Relaxed surfaces of Nb3C2 (Fddd)

Miller indices refer to the conventional cell with roughly a = 6.3 Å, b = 9.0 Å, c = 19.0 Å. A slab's termination, or an adsorbate's site, needn't be the most stable one. Unless it was free, the lattice is the bulk crystal's, which may come from another functional.

A (103) slab (40 C and 60 Nb atoms), relaxed in r2SCAN:
100
Lattice="8.9222 0 0 0 13.2852 0 0 0 23.7289" pbc="T T F"
C 1.118 1.117 7.322
C 5.58 1.136 7.325
C 7.795 3.355 7.329
C 3.343 7.759 7.322
C 7.803 7.778 7.325
C 5.589 9.998 7.329
C 1.141 5.558 7.402
C 3.32 12.2 7.402
Nb 3.326 1.079 7.544
Nb 5.686 3.239 7.539
Nb 7.92 5.579 7.546
Nb 1.135 7.722 7.544
Nb 7.697 9.882 7.539
Nb 5.463 12.222 7.546
Nb 7.824 1.214 7.562
Nb 0.994 3.294 7.625
Nb 3.282 5.642 7.556
Nb 5.559 7.857 7.562
Nb 3.467 9.936 7.625
Nb 1.179 12.285 7.556
C 3.355 1.129 9.649
Nb 5.563 1.137 9.631
C 7.812 5.569 9.639
C 1.106 7.772 9.649
Nb 7.82 7.779 9.631
C 5.571 12.211 9.639
Nb 1.163 1.113 9.67
Nb 3.403 3.37 9.715
C 5.589 3.391 9.659
Nb 7.786 3.394 9.686
Nb 1.11 5.595 9.672
C 3.354 5.581 9.65
Nb 5.59 5.576 9.696
Nb 3.298 7.756 9.67
Nb 1.058 10.012 9.715
Nb 5.597 10.037 9.686
C 7.794 10.033 9.659
C 1.107 12.224 9.65
Nb 3.352 12.237 9.672
Nb 7.793 12.219 9.696
Nb 5.59 3.376 11.814
Nb 7.765 5.541 11.849
Nb 3.389 5.567 11.796
C 5.582 5.566 11.846
Nb 7.794 10.018 11.814
Nb 1.072 12.21 11.796
Nb 5.618 12.184 11.849
C 7.801 12.208 11.846
C 1.121 1.174 11.882
Nb 3.304 1.199 11.879
Nb 7.85 1.173 11.933
Nb 1.129 3.364 11.915
C 3.354 3.353 11.857
C 7.816 3.387 11.872
Nb 1.157 7.841 11.879
C 3.34 7.817 11.882
Nb 5.533 7.816 11.933
C 1.107 9.996 11.857
Nb 3.333 10.007 11.915
C 5.568 10.03 11.872
Nb 1.129 1.164 14.033
Nb 3.325 3.346 14.043
Nb 7.864 3.37 14.013
Nb 3.332 7.807 14.033
Nb 1.136 9.988 14.043
Nb 5.519 10.013 14.013
Nb 5.571 1.145 14.057
C 3.351 1.171 14.09
C 7.815 1.159 14.078
C 1.128 3.349 14.07
Nb 1.102 5.603 14.097
Nb 5.624 5.627 14.059
C 7.816 5.611 14.08
C 1.11 7.814 14.09
C 5.568 7.802 14.078
Nb 7.813 7.788 14.057
C 3.333 9.992 14.07
Nb 3.359 12.246 14.097
C 5.567 12.253 14.08
Nb 7.759 12.269 14.059
Nb 5.455 3.446 16.104
Nb 7.928 10.089 16.104
Nb 7.743 1.098 16.173
Nb 3.459 1.161 16.183
Nb 1.225 3.501 16.19
Nb 3.363 5.526 16.167
Nb 7.787 5.661 16.185
Nb 5.64 7.74 16.173
Nb 1.002 7.803 16.183
Nb 3.236 10.143 16.19
Nb 1.098 12.168 16.167
Nb 5.596 12.303 16.185
C 5.603 1.182 16.327
C 7.781 7.825 16.327
C 3.334 3.385 16.4
C 1.119 5.604 16.404
C 5.579 5.623 16.407
C 1.128 10.027 16.4
C 3.342 12.247 16.404
C 7.804 12.266 16.407

A (010) slab (24 C and 36 Nb atoms), relaxed in r2SCAN:
60
Lattice="6.2397 0 0 -3.1198 9.4284 0 0 0 26.0498" pbc="T T F"
C 2.331 0.807 7.362
C 2.349 3.907 7.362
C -0.783 7.054 7.36
C 2.342 7.089 7.36
Nb 3.815 2.323 7.549
Nb 0.865 2.391 7.549
Nb 0.837 5.585 7.593
Nb 3.837 5.559 7.577
Nb -2.277 8.583 7.577
Nb 0.723 8.557 7.593
Nb 2.316 0.808 9.665
Nb 5.456 0.813 9.746
C 0.781 2.336 9.662
C 3.898 2.378 9.662
Nb -0.776 3.902 9.746
Nb 2.364 3.906 9.665
C 3.908 5.523 9.694
Nb -0.795 7.08 9.697
Nb 2.355 7.063 9.697
C -2.348 8.62 9.694
Nb 3.914 5.539 11.846
Nb -2.354 8.604 11.846
C 5.448 0.806 11.904
Nb 0.753 2.352 11.891
Nb 3.927 2.362 11.891
C -0.768 3.909 11.904
C -0.781 7.049 11.917
C 2.341 7.094 11.917
Nb 0.764 5.548 11.992
Nb 0.796 8.595 11.992
Nb 5.444 0.833 14.058
C 3.898 2.334 14.133
C 0.781 2.38 14.133
Nb -0.764 3.881 14.058
C 0.768 5.52 14.146
C 0.791 8.623 14.146
Nb 2.354 0.825 14.204
Nb 2.326 3.889 14.204
Nb -0.753 7.076 14.159
Nb 2.313 7.067 14.159
Nb 0.776 5.527 16.304
Nb 0.784 8.616 16.304
C 2.348 0.809 16.356
Nb 0.795 2.348 16.353
Nb 3.884 2.366 16.353
C 2.331 3.905 16.356
Nb 3.876 5.523 16.385
C 2.341 7.05 16.388
C -0.781 7.093 16.388
Nb -2.316 8.62 16.385
Nb 2.277 0.845 18.473
Nb 5.517 0.871 18.457
Nb -0.837 3.843 18.457
Nb 2.403 3.869 18.473
Nb -0.865 7.037 18.501
Nb 2.425 7.105 18.501
C 3.897 2.339 18.69
C 0.783 2.375 18.69
C 3.891 5.522 18.688
C -2.331 8.621 18.688

A (102) slab (32 C and 48 Nb atoms), relaxed in r2SCAN:
80
Lattice="8.9222 0 0 4.4611 11.3061 0 0 0 24.8359" pbc="T T F"
C 7.819 3.426 7.42
Nb 5.783 3.436 7.528
Nb 9.872 3.486 7.706
C 1.122 1.398 7.783
C 5.58 1.43 7.757
Nb 7.82 1.406 8.029
Nb 3.332 1.451 8.008
C 7.791 10.635 8.304
Nb 5.662 10.689 8.453
Nb 9.931 10.688 8.456
C 10.058 8.506 8.645
Nb 12.172 8.481 8.876
C 3.363 6.389 9.025
Nb 7.934 8.51 8.953
C 7.814 6.379 9.052
Nb 10.039 6.44 9.203
Nb 5.613 6.402 9.254
C 5.589 4.238 9.502
Nb 7.803 4.282 9.509
Nb 3.387 4.26 9.558
C 3.355 1.97 10.022
Nb 5.553 1.988 10.03
Nb 1.17 1.932 10.054
C 5.576 11.112 10.521
Nb 7.823 11.139 10.536
C 10.033 11.109 10.514
Nb 12.253 11.116 10.555
Nb 5.532 8.982 11.013
Nb 10.055 8.976 10.978
C 12.256 8.971 10.956
Nb 3.383 6.759 11.297
C 5.582 6.758 11.307
Nb 7.775 6.755 11.367
Nb 5.595 4.594 11.633
C 3.356 4.594 11.691
C 7.82 4.622 11.707
Nb 10.045 4.636 11.757
C 1.124 2.464 12.184
Nb 3.299 2.504 12.163
Nb 7.859 2.478 12.22
Nb 1.063 0.219 12.616
Nb 5.624 0.193 12.673
C 7.798 0.233 12.652
C 5.563 9.381 13.129
C 10.027 9.409 13.145
Nb 12.261 9.368 13.079
Nb 7.788 9.409 13.203
Nb 5.608 7.249 13.469
C 7.802 7.246 13.529
Nb 10.001 7.244 13.539
Nb 7.852 5.021 13.823
Nb 3.329 5.028 13.858
C 10.049 5.033 13.88
C 3.351 2.894 14.322
Nb 5.56 2.864 14.3
C 7.807 2.891 14.315
Nb 10.052 2.887 14.281
Nb 3.369 0.709 14.806
C 5.567 0.727 14.814
Nb 7.752 0.765 14.782
Nb 5.58 9.721 15.326
Nb 9.996 9.744 15.278
C 7.794 9.765 15.334
Nb 3.344 7.563 15.633
Nb 7.77 7.601 15.582
C 5.569 7.624 15.784
C 10.021 7.615 15.811
Nb 5.449 5.494 15.882
Nb 10.134 5.523 15.96
C 3.325 5.497 16.191
Nb 3.452 3.316 16.38
Nb 7.721 3.314 16.383
C 5.592 3.369 16.532
Nb 5.59 1.246 16.828
Nb 1.102 1.291 16.807
C 3.342 1.267 17.079
C 7.8 1.3 17.053
Nb 12.433 10.517 17.129
Nb 7.601 10.568 17.308
C 5.564 10.577 17.416
